Relaxed structures: R-3m RbYS2(0001) on P-3m1 MgI2(0001)

2 cells of RbYS2(0001) on 2 of MgI2(0001), with [11-20] along [11-20]; the film is strained by +2.7% and +2.7% in the plane and −1.8% along its normal. The learned potential PET-MAD placed the film on the substrate, for up to three pairs of terminations. DFT then relaxed up to 6 Å on each side of the interface, with the rest of the substrate held and the rest of the film rigid, and the same atoms of each slab alone.

The interface (12 I, 6 Mg, 6 Rb, 12 S and 6 Y atoms), relaxed in r2SCAN+rVV10:
42
Lattice="4.1553 0 0 0 7.1972 0 0 0 56" pbc="T T F"
I 2.075 1.196 7.115
I 4.152 4.794 7.115
Mg 2.073 3.593 8.769
Mg 4.15 7.192 8.769
I 4.151 2.395 10.43
I 2.073 5.993 10.43
I 2.078 1.2 13.95
I 0 4.798 13.95
Mg 0 0 15.616
Mg 2.078 3.599 15.616
I 0 2.399 17.281
I 2.078 5.998 17.281
I 2.075 1.193 20.769
I 4.152 4.785 20.786
Mg 4.152 0.001 22.425
Mg 2.075 3.578 22.462
I 4.152 2.373 24.125
I 2.074 6.003 24.105
Rb 4.147 4.787 27.145
S 4.146 2.413 29.111
S 2.069 5.997 29.09
Y 4.146 0.038 30.508
Y 2.069 3.578 30.555
S 2.068 1.19 31.965
S 4.146 4.821 31.963
Rb 4.146 2.405 34.27
Rb 2.068 6.003 34.27
S 4.145 0.007 36.577
S 2.068 3.606 36.577
Y 2.068 1.205 38.011
Y 4.146 4.803 38.011
S 4.146 2.405 39.446
S 2.069 6.004 39.446
Rb 4.146 0.006 41.751
Rb 2.068 3.604 41.751
S 2.066 1.226 44.041
S 4.143 4.784 44.039
Y 4.142 2.383 45.508
Y 2.064 6.03 45.452
S 2.067 3.622 46.923
S 4.146 7.188 46.886
Rb 4.145 4.839 48.931

The strained slab of R-3m RbYS2(0001) alone (6 Rb, 12 S and 6 Y atoms), relaxed in r2SCAN+rVV10:
24
Lattice="4.1553 0 0 0 7.1972 0 0 0 35.84" pbc="T T F"
Rb 4.145 4.764 7.036
S 4.144 2.41 9.031
S 2.067 5.979 8.991
Y 4.145 0.027 10.414
Y 2.067 3.57 10.47
S 2.067 1.178 11.871
S 4.144 4.816 11.875
Rb 4.145 2.398 14.179
Rb 2.067 5.997 14.179
S 4.144 0.001 16.486
S 2.066 3.6 16.486
Y 2.067 1.199 17.92
Y 4.145 4.797 17.92
S 4.145 2.399 19.355
S 2.067 5.997 19.355
Rb 4.145 -0.001 21.66
Rb 2.067 3.598 21.66
S 2.065 1.22 23.95
S 4.142 4.778 23.948
Y 4.141 2.377 25.417
Y 2.063 6.024 25.361
S 2.066 3.616 26.832
S 4.144 7.182 26.795
Rb 4.143 4.833 28.84
